Relaxed structures: Pmn21 Cu2ZnSiS4(010) on P-3m1 Ge2Sb2Te5(0001)

2 cells of Cu2ZnSiS4(010) on 6 of Ge2Sb2Te5(0001), with [100] along [1-100]; the film is strained by +4.4% and +0.9% in the plane and −1.8% along its normal. The learned potential PET-MAD placed the film on the substrate, for up to three pairs of terminations. DFT then relaxed up to 6 Å on each side of the interface, with the rest of the substrate held and the rest of the film rigid, and the same atoms of each slab alone.

The interface (24 Cu, 24 Ge, 48 S, 24 Sb, 12 Si, 60 Te and 12 Zn atoms), relaxed in r2SCAN+rVV10:
204
Lattice="0 7.3495 0 -12.7298 0 0 0 0 64.8" pbc="T T F"
Te -10.605 1.227 6.807
Te -6.362 1.227 6.807
Te -2.118 1.227 6.807
Te -12.727 4.902 6.807
Te -8.483 4.902 6.807
Te -4.24 4.902 6.807
Sb -12.724 0.004 8.513
Sb -8.481 0.004 8.513
Sb -4.238 0.004 8.513
Sb -10.603 3.679 8.513
Sb -6.359 3.679 8.513
Sb -2.116 3.679 8.513
Te -12.728 2.452 10.529
Te -8.484 2.452 10.529
Te -4.241 2.452 10.529
Te -10.606 6.127 10.529
Te -6.363 6.127 10.529
Te -2.12 6.127 10.529
Ge -10.608 1.225 12.189
Ge -6.365 1.225 12.189
Ge -2.122 1.225 12.189
Ge -8.486 4.9 12.189
Ge -4.243 4.9 12.189
Ge 0 4.9 12.189
Te -8.486 0 13.908
Te -4.243 0 13.908
Te 0 0 13.908
Te -10.608 3.675 13.908
Te -6.365 3.675 13.908
Te -2.122 3.675 13.908
Ge -8.486 2.45 15.626
Ge -4.243 2.45 15.626
Ge 0 2.45 15.626
Ge -10.608 6.125 15.626
Ge -6.365 6.125 15.626
Ge -2.122 6.125 15.626
Te -10.608 1.225 17.286
Te -6.365 1.225 17.286
Te -2.122 1.225 17.286
Te -8.486 4.9 17.286
Te -4.243 4.9 17.286
Te 0 4.9 17.286
Sb -8.486 0 19.315
Sb -4.243 0 19.315
Sb 0 0 19.315
Sb -10.608 3.675 19.315
Sb -6.365 3.675 19.315
Sb -2.122 3.675 19.315
Te -8.486 2.45 21.018
Te -4.243 2.45 21.018
Te 0 2.45 21.018
Te -10.608 6.125 21.018
Te -6.365 6.125 21.018
Te -2.122 6.125 21.018
Te -10.608 1.225 24.128
Te -6.365 1.225 24.128
Te -2.122 1.225 24.128
Te -8.486 4.9 24.128
Te -4.243 4.9 24.128
Te 0 4.9 24.128
Sb -8.486 0 25.831
Sb -4.243 0 25.831
Sb 0 0 25.831
Sb -10.608 3.675 25.831
Sb -6.365 3.675 25.831
Sb -2.122 3.675 25.831
Te -8.486 2.45 27.86
Te -4.243 2.45 27.86
Te 0 2.45 27.86
Te -10.608 6.125 27.86
Te -6.365 6.125 27.86
Te -2.122 6.125 27.86
Ge -10.608 1.225 29.519
Ge -6.365 1.225 29.519
Ge -2.122 1.225 29.519
Ge -8.486 4.9 29.519
Ge -4.243 4.9 29.519
Ge 0 4.9 29.519
Te -8.486 0 31.238
Te -4.243 0 31.238
Te 0 0 31.238
Te -10.608 3.675 31.238
Te -6.365 3.675 31.238
Te -2.122 3.675 31.238
Ge -8.486 2.45 32.957
Ge -4.243 2.45 32.957
Ge 0 2.45 32.957
Ge -10.608 6.125 32.957
Ge -6.365 6.125 32.957
Ge -2.122 6.125 32.957
Te -10.605 1.236 34.635
Te -6.38 1.233 34.622
Te -2.114 1.22 34.614
Te -8.479 4.891 34.633
Te -4.24 4.905 34.648
Te -0.014 4.903 34.638
Sb -12.725 0.019 36.632
Sb -8.49 0.004 36.644
Sb -4.253 0.014 36.61
Sb -10.621 3.687 36.634
Sb -6.358 3.69 36.65
Sb -2.125 3.68 36.658
Te -8.512 2.454 38.301
Te -6.338 6.145 38.332
Te -2.149 6.134 38.265
Te -12.705 2.465 38.373
Te -4.248 2.467 38.413
Te -10.615 6.146 38.374
S -8.213 0.481 41.273
S -1.849 0.505 41.303
S -1.846 4.347 41.298
S -8.214 4.371 41.268
Cu -10.382 0.529 41.743
Cu -4.018 4.292 41.74
Cu -4.019 0.547 41.757
Cu -10.38 4.315 41.751
S -11.675 6.097 42.184
S -5.292 6.094 42.165
Si -7.496 6.1 42.308
Si -1.144 6.099 42.313
S -11.412 2.422 42.403
Zn -7.491 2.426 42.389
S -5.066 2.422 42.423
Zn -1.1 2.427 42.431
Zn -10.59 6.097 44.294
S -8.197 6.097 44.34
Zn -4.23 6.096 44.287
S -1.84 6.097 44.345
Si -10.635 2.421 44.423
Si -4.279 2.422 44.435
S -8.471 2.422 44.525
S -2.115 2.422 44.549
Cu -7.36 0.592 45.411
Cu -0.992 0.589 45.411
S -11.419 0.677 45.437
S -5.058 0.673 45.442
S -11.42 4.165 45.436
S -5.059 4.17 45.441
Cu -7.361 4.251 45.412
Cu -0.993 4.254 45.412
S -8.242 0.484 47.55
S -1.878 0.484 47.55
Cu -10.565 0.594 47.593
Cu -4.2 0.594 47.593
Cu -10.57 4.247 47.591
Cu -4.205 4.247 47.591
S -8.243 4.359 47.552
S -1.879 4.359 47.552
S -11.655 6.097 48.483
S -5.291 6.097 48.483
Si -7.46 6.096 48.574
Si -1.095 6.096 48.574
S -11.423 2.421 48.698
Zn -7.465 2.421 48.686
S -5.058 2.421 48.698
Zn -1.1 2.421 48.686
Zn -10.644 6.097 50.587
S -8.24 6.098 50.569
Zn -4.279 6.097 50.587
S -1.875 6.098 50.569
Si -10.647 2.423 50.694
Si -4.283 2.423 50.694
S -8.477 2.423 50.788
S -2.112 2.423 50.788
Cu -7.384 0.575 51.678
Cu -1.019 0.575 51.678
S -11.426 0.684 51.719
S -5.061 0.684 51.719
S -11.428 4.16 51.718
S -5.063 4.16 51.718
Cu -7.385 4.272 51.678
Cu -1.02 4.272 51.678
S -8.237 0.501 53.824
S -1.872 0.501 53.824
S -8.238 4.352 53.825
S -1.873 4.352 53.825
Cu -10.544 0.592 53.858
Cu -4.179 0.592 53.858
Cu -10.546 4.256 53.855
Cu -4.181 4.256 53.855
S -11.648 6.099 54.726
S -5.283 6.099 54.726
Si -7.447 6.101 54.822
Si -1.082 6.101 54.822
S -11.382 2.425 54.946
S -5.017 2.425 54.946
Zn -7.41 2.426 54.982
Zn -1.045 2.426 54.982
S -8.235 6.101 56.824
S -1.87 6.101 56.824
Zn -10.671 6.104 56.869
Zn -4.307 6.104 56.869
Si -10.675 2.427 56.988
Si -4.31 2.427 56.988
S -8.483 2.424 57.117
S -2.118 2.424 57.117
Cu -7.153 0.638 57.394
Cu -0.788 0.638 57.394
Cu -7.156 4.212 57.39
Cu -0.791 4.212 57.39
S -11.395 0.691 58.013
S -5.03 0.691 58.013
S -11.397 4.165 58.008
S -5.032 4.165 58.008

The strained slab of Pmn21 Cu2ZnSiS4(010) alone (24 Cu, 48 S, 12 Si and 12 Zn atoms), relaxed in r2SCAN+rVV10:
96
Lattice="0 7.3495 0 -12.7298 0 0 0 0 30.24" pbc="T T F"
S -8.226 0.481 6.738
S -1.862 0.482 6.738
S -8.226 4.35 6.736
S -1.861 4.35 6.737
Cu -10.361 0.529 7.337
Cu -3.996 0.53 7.337
Cu -10.36 4.301 7.336
Cu -3.995 4.301 7.336
S -11.675 6.09 7.642
S -5.31 6.09 7.642
Si -7.514 6.09 7.767
Si -1.149 6.091 7.767
S -11.433 2.415 7.918
Zn -7.506 2.416 7.884
S -5.069 2.415 7.918
Zn -1.14 2.416 7.884
Zn -10.597 6.09 9.771
S -8.204 6.09 9.806
Zn -4.232 6.091 9.771
S -1.839 6.089 9.806
Si -10.648 2.415 9.928
Si -4.283 2.415 9.928
S -8.481 2.415 10.023
S -2.116 2.415 10.022
Cu -7.368 0.578 10.897
Cu -1.003 0.578 10.897
S -11.429 0.664 10.93
S -5.064 0.664 10.93
S -11.43 4.167 10.929
S -5.065 4.167 10.929
Cu -7.369 4.252 10.898
Cu -1.004 4.252 10.898
S -8.253 0.475 13.035
S -1.888 0.475 13.035
S -8.254 4.35 13.037
S -1.889 4.35 13.037
Cu -10.575 0.585 13.078
Cu -4.21 0.585 13.078
Cu -10.58 4.239 13.076
Cu -4.215 4.239 13.076
S -11.666 6.089 13.968
S -5.301 6.089 13.968
Si -7.471 6.087 14.059
Si -1.106 6.087 14.059
S -11.433 2.412 14.183
Zn -7.475 2.412 14.171
S -5.069 2.412 14.183
Zn -1.11 2.412 14.171
Zn -10.655 6.088 16.072
S -8.25 6.089 16.053
Zn -4.29 6.088 16.072
S -1.886 6.089 16.053
Si -10.658 2.414 16.179
Si -4.293 2.414 16.179
S -8.487 2.414 16.273
S -2.122 2.414 16.273
Cu -7.394 0.566 17.163
Cu -1.029 0.566 17.163
S -11.436 0.675 17.204
S -5.071 0.675 17.204
S -11.438 4.152 17.203
S -5.073 4.152 17.203
Cu -7.395 4.264 17.163
Cu -1.031 4.264 17.163
S -8.247 0.493 19.309
S -1.882 0.493 19.309
Cu -10.554 0.583 19.343
Cu -4.189 0.583 19.343
Cu -10.556 4.247 19.34
Cu -4.191 4.247 19.34
S -8.248 4.344 19.31
S -1.883 4.344 19.31
S -11.658 6.091 20.211
S -5.293 6.091 20.211
Si -7.458 6.093 20.307
Si -1.093 6.093 20.307
S -11.393 2.417 20.431
S -5.028 2.417 20.431
Zn -7.42 2.418 20.467
Zn -1.056 2.418 20.467
S -8.245 6.092 22.308
S -1.881 6.092 22.308
Zn -10.682 6.096 22.354
Zn -4.317 6.096 22.354
Si -10.685 2.419 22.473
Si -4.321 2.419 22.473
S -8.493 2.416 22.602
S -2.128 2.416 22.602
Cu -7.163 0.63 22.879
Cu -0.798 0.63 22.879
Cu -7.167 4.203 22.875
Cu -0.802 4.203 22.875
S -11.405 0.682 23.498
S -5.04 0.682 23.498
S -11.407 4.157 23.493
S -5.042 4.157 23.493
